Relaxed surfaces of Sc2InSe (P63/mmc)

Miller indices refer to the conventional cell with roughly a = 3.7 Å, c = 15.4 Å. A slab's termination, or an adsorbate's site, needn't be the most stable one. Unless it was free, the lattice is the bulk crystal's, which may come from another functional.

A (10-10) slab with H added as an adsorbate (HIn12Sc24Se12), relaxed in RPBE with the first 32 atoms held:
49
Lattice="7.4541 0 0 0 15.6142 0 0 0 25.659" pbc="T T F"
In 1.864 3.904 7.116
In 5.591 3.904 7.116
Sc 0 1.581 7.637
Sc 3.727 1.581 7.637
Sc 0 6.226 7.637
Sc 3.727 6.226 7.637
Se 1.864 8.153 8.094
Se 5.591 8.153 8.094
Se 1.864 15.268 8.094
Se 5.591 15.268 8.094
Sc 0 9.482 9.562
Sc 3.727 9.482 9.562
Sc 0 13.939 9.562
Sc 3.727 13.939 9.562
In 0 3.904 9.809
In 3.727 3.904 9.809
Sc 1.864 1.494 10.355
Sc 5.591 1.494 10.355
Sc 1.864 6.314 10.355
Sc 5.591 6.314 10.355
In 1.864 11.711 10.654
In 5.591 11.711 10.654
Se 0 0 11.58
Se 3.727 0 11.58
Se 0 7.807 11.58
Se 3.727 7.807 11.58
In 1.864 3.904 12.505
In 5.591 3.904 12.505
Sc 1.864 9.301 12.804
Sc 5.591 9.301 12.804
Sc 1.864 14.121 12.804
Sc 5.591 14.121 12.804
In 3.749 11.732 13.324
In 7.432 11.732 13.324
Sc 3.77 1.692 13.573
Sc 7.411 1.692 13.573
Sc 0.007 6.118 13.589
Sc 3.72 6.118 13.589
Se 1.864 0.432 14.948
Se 5.591 7.425 15.049
Se 5.591 0.263 15.075
Se 1.864 7.447 15.06
Sc 3.76 9.356 15.51
Sc 7.421 9.356 15.51
Sc 0.16 14.051 15.643
Sc 3.567 14.051 15.643
In 1.864 11.56 15.856
In 5.591 11.731 16.046
H 1.864 13.835 16.805

A (10-10) slab with H added as an adsorbate (HIn12Sc24Se12), relaxed in RPBE with the first 32 atoms held:
49
Lattice="7.4541 0 0 0 15.6142 0 0 0 25.659" pbc="T T F"
In 1.864 3.904 7.116
In 5.591 3.904 7.116
Sc 0 1.581 7.637
Sc 3.727 1.581 7.637
Sc 0 6.226 7.637
Sc 3.727 6.226 7.637
Se 1.864 8.153 8.094
Se 5.591 8.153 8.094
Se 1.864 15.268 8.094
Se 5.591 15.268 8.094
Sc 0 9.482 9.562
Sc 3.727 9.482 9.562
Sc 0 13.939 9.562
Sc 3.727 13.939 9.562
In 0 3.904 9.809
In 3.727 3.904 9.809
Sc 1.864 1.494 10.355
Sc 5.591 1.494 10.355
Sc 1.864 6.314 10.355
Sc 5.591 6.314 10.355
In 1.864 11.711 10.654
In 5.591 11.711 10.654
Se 0 0 11.58
Se 3.727 0 11.58
Se 0 7.807 11.58
Se 3.727 7.807 11.58
In 1.864 3.904 12.505
In 5.591 3.904 12.505
Sc 1.864 9.301 12.804
Sc 5.591 9.301 12.804
Sc 1.864 14.121 12.804
Sc 5.591 14.121 12.804
In 0 11.71 13.196
In 3.727 11.71 13.473
Sc 3.727 1.64 13.622
Sc 0 1.67 13.591
Sc 0 6.138 13.591
Sc 3.727 6.167 13.622
Se 1.815 0.289 15.068
Se 5.639 0.289 15.068
Se 1.814 7.517 15.068
Se 5.64 7.517 15.068
Sc 3.727 9.321 15.583
Sc 0 9.628 15.565
Sc 0 13.791 15.564
Sc 3.727 14.099 15.582
H 0 11.711 15.831
In 2.135 11.71 16.352
In 5.319 11.71 16.352

A (10-10) slab with H added as an adsorbate (HIn12Sc24Se12), relaxed in RPBE with the first 32 atoms held:
49
Lattice="7.4541 0 0 0 15.6142 0 0 0 25.659" pbc="T T F"
In 1.864 3.904 7.116
In 5.591 3.904 7.116
Sc 0 1.581 7.637
Sc 3.727 1.581 7.637
Sc 0 6.226 7.637
Sc 3.727 6.226 7.637
Se 1.864 8.153 8.094
Se 5.591 8.153 8.094
Se 1.864 15.268 8.094
Se 5.591 15.268 8.094
Sc 0 9.482 9.562
Sc 3.727 9.482 9.562
Sc 0 13.939 9.562
Sc 3.727 13.939 9.562
In 0 3.904 9.809
In 3.727 3.904 9.809
Sc 1.864 1.494 10.355
Sc 5.591 1.494 10.355
Sc 1.864 6.314 10.355
Sc 5.591 6.314 10.355
In 1.864 11.711 10.654
In 5.591 11.711 10.654
Se 0 0 11.58
Se 3.727 0 11.58
Se 0 7.807 11.58
Se 3.727 7.807 11.58
In 1.864 3.904 12.505
In 5.591 3.904 12.505
Sc 1.864 9.301 12.804
Sc 5.591 9.301 12.804
Sc 1.864 14.121 12.804
Sc 5.591 14.121 12.804
In 0 11.691 13.323
In 3.727 11.708 13.304
Sc 0 1.68 13.594
Sc 3.727 1.683 13.592
Sc 0 6.116 13.578
Sc 3.727 6.109 13.578
Se 1.876 7.456 15.033
Se 5.578 7.456 15.033
Se 1.866 0.349 15.059
Se 5.588 0.349 15.059
Sc 3.727 9.382 15.549
Sc 0 14.049 15.51
Sc 3.727 14.036 15.503
Sc 0 9.303 15.756
In 1.853 11.719 15.95
In 5.601 11.719 15.95
H 0 9.465 17.608

A (10-10) slab with OH added as an adsorbate (HIn12OSc24Se12), relaxed in RPBE with the first 32 atoms held:
50
Lattice="7.4541 0 0 0 15.6142 0 0 0 25.659" pbc="T T F"
In 1.864 3.904 7.116
In 5.591 3.904 7.116
Sc 0 1.581 7.637
Sc 3.727 1.581 7.637
Sc 0 6.226 7.637
Sc 3.727 6.226 7.637
Se 1.864 8.153 8.094
Se 5.591 8.153 8.094
Se 1.864 15.268 8.094
Se 5.591 15.268 8.094
Sc 0 9.482 9.562
Sc 3.727 9.482 9.562
Sc 0 13.939 9.562
Sc 3.727 13.939 9.562
In 0 3.904 9.809
In 3.727 3.904 9.809
Sc 1.864 1.494 10.355
Sc 5.591 1.494 10.355
Sc 1.864 6.314 10.355
Sc 5.591 6.314 10.355
In 1.864 11.711 10.654
In 5.591 11.711 10.654
Se 0 0 11.58
Se 3.727 0 11.58
Se 0 7.807 11.58
Se 3.727 7.807 11.58
In 1.864 3.904 12.505
In 5.591 3.904 12.505
Sc 1.864 9.301 12.804
Sc 5.591 9.301 12.804
Sc 1.864 14.121 12.804
Sc 5.591 14.121 12.804
In 3.785 11.68 13.288
In 7.396 11.68 13.288
Sc 0.012 1.69 13.589
Sc 3.716 1.69 13.589
Sc 3.795 6.106 13.56
Sc 7.385 6.106 13.56
Se 1.863 7.346 14.872
Se 5.591 0.387 15.044
Se 1.864 0.357 15.068
Se 5.59 7.576 15.09
Sc 3.775 14.068 15.493
Sc 7.407 14.067 15.493
In 1.863 11.877 15.649
Sc 0.226 9.335 15.804
Sc 3.501 9.337 15.8
In 5.59 11.665 16.044
O 1.865 9.178 17.242
H 1.866 9.867 17.929

A (10-10) slab with OH added as an adsorbate (HIn12OSc24Se12), relaxed in RPBE with the first 32 atoms held:
50
Lattice="7.4541 0 0 0 15.6142 0 0 0 25.659" pbc="T T F"
In 1.864 3.904 7.116
In 5.591 3.904 7.116
Sc 0 1.581 7.637
Sc 3.727 1.581 7.637
Sc 0 6.226 7.637
Sc 3.727 6.226 7.637
Se 1.864 8.153 8.094
Se 5.591 8.153 8.094
Se 1.864 15.268 8.094
Se 5.591 15.268 8.094
Sc 0 9.482 9.562
Sc 3.727 9.482 9.562
Sc 0 13.939 9.562
Sc 3.727 13.939 9.562
In 0 3.904 9.809
In 3.727 3.904 9.809
Sc 1.864 1.494 10.355
Sc 5.591 1.494 10.355
Sc 1.864 6.314 10.355
Sc 5.591 6.314 10.355
In 1.864 11.711 10.654
In 5.591 11.711 10.654
Se 0 0 11.58
Se 3.727 0 11.58
Se 0 7.807 11.58
Se 3.727 7.807 11.58
In 1.864 3.904 12.505
In 5.591 3.904 12.505
Sc 1.864 9.301 12.804
Sc 5.591 9.301 12.804
Sc 1.864 14.121 12.804
Sc 5.591 14.121 12.804
In 0 11.684 13.316
In 3.727 11.71 13.298
Sc 0 1.683 13.592
Sc 3.727 1.686 13.589
Sc 0 6.12 13.574
Sc 3.727 6.111 13.581
Se 1.87 7.471 15.015
Se 5.583 7.471 15.015
Se 1.867 0.351 15.059
Se 5.588 0.351 15.06
Sc 3.727 9.387 15.53
Sc 3.727 14.037 15.496
Sc 0 14.056 15.509
In 1.859 11.725 15.924
In 5.595 11.726 15.925
Sc 7.453 9.271 15.991
O 0 8.937 17.841
H 0.004 9.072 18.794
